Computed properties of Fr2RbBiH6 (Fm-3m)

Fr2RbBiH6 was modelled from Fr2RbBiF6 (Fm-3m; itself a constructed crystal) by replacing F by H.

We optimised the atoms and lattice with plane-wave HSE06 in our DFT code, keeping the symmetry. For comparison we relaxed it with r2SCAN (our DFT code) and the machine-learned potential PET-MAD-S 1.6.

Computing times, on virtual CPUs of a shared Intel Xeon server
Method | k-points | One run
HSE06 (our DFT code) | 3×3×3 | 84 s on 1 CPU
r2SCAN (our DFT code) | 5×5×5 | 49 s on 1 CPU
LAK (VASP) | 5×5×5 | not given
HSE12 (our DFT code) | 3×3×3 | 1.7 min on 1 CPU
PET-MAD-S 1.6 | n/a | 1.8 s on 1 CPU
One run is the wall time to compute the 10-atom cell from scratch, at fixed geometry with those k-points, plus any analysis of its bands, orbitals and charges, which differs between methods. Semilocal runs correct the energies, forces and stresses of HSE06 (our DFT code) and HSE12 (our DFT code) for a coarse k-mesh, and a single run's time leaves them out.

Spin-orbit coupling is left out of the properties listed below, though the crystal holds Bi.

The crystal is cubic (Fm-3m). Its primitive cell in extended XYZ format, in Å:
10
Lattice="0 4.9937 4.9937 4.9937 0 4.9937 4.9937 4.9937 0" pbc="T T T"
H 2.826 4.994 4.994
H 7.162 4.994 4.994
H 4.994 2.826 4.994
H 4.994 7.162 4.994
H 4.994 4.994 2.826
H 4.994 4.994 7.162
Rb 0 0 0
Bi 4.994 4.994 4.994
Fr 2.497 2.497 2.497
Fr 7.491 7.491 7.491

Rb has 6 H at 2.83 Å; Bi has 6 H at 2.17 Å.

At 0 K, HSE06 finds no imaginary vibration at the zone centre. In HSE06 it is unstable against its elements.

Property | HSE06 | r2SCAN | PET-MAD-S 1.6
Band gap (eV) | 2.45 | 2.14 | n/a
Formation energy (eV/atom) | 0.057 | −0.014 | 0.000
Volume per atom (Å³) | 24.91 | 24.61 | 24.23
Bulk modulus (GPa) | n/a | n/a | 18
Harmonic-mean electron mass (m_e) | n/a | 0.476 | n/a
Harmonic-mean hole mass (m_e) | n/a | 1.15 | n/a

In HSE06 the gap is indirect.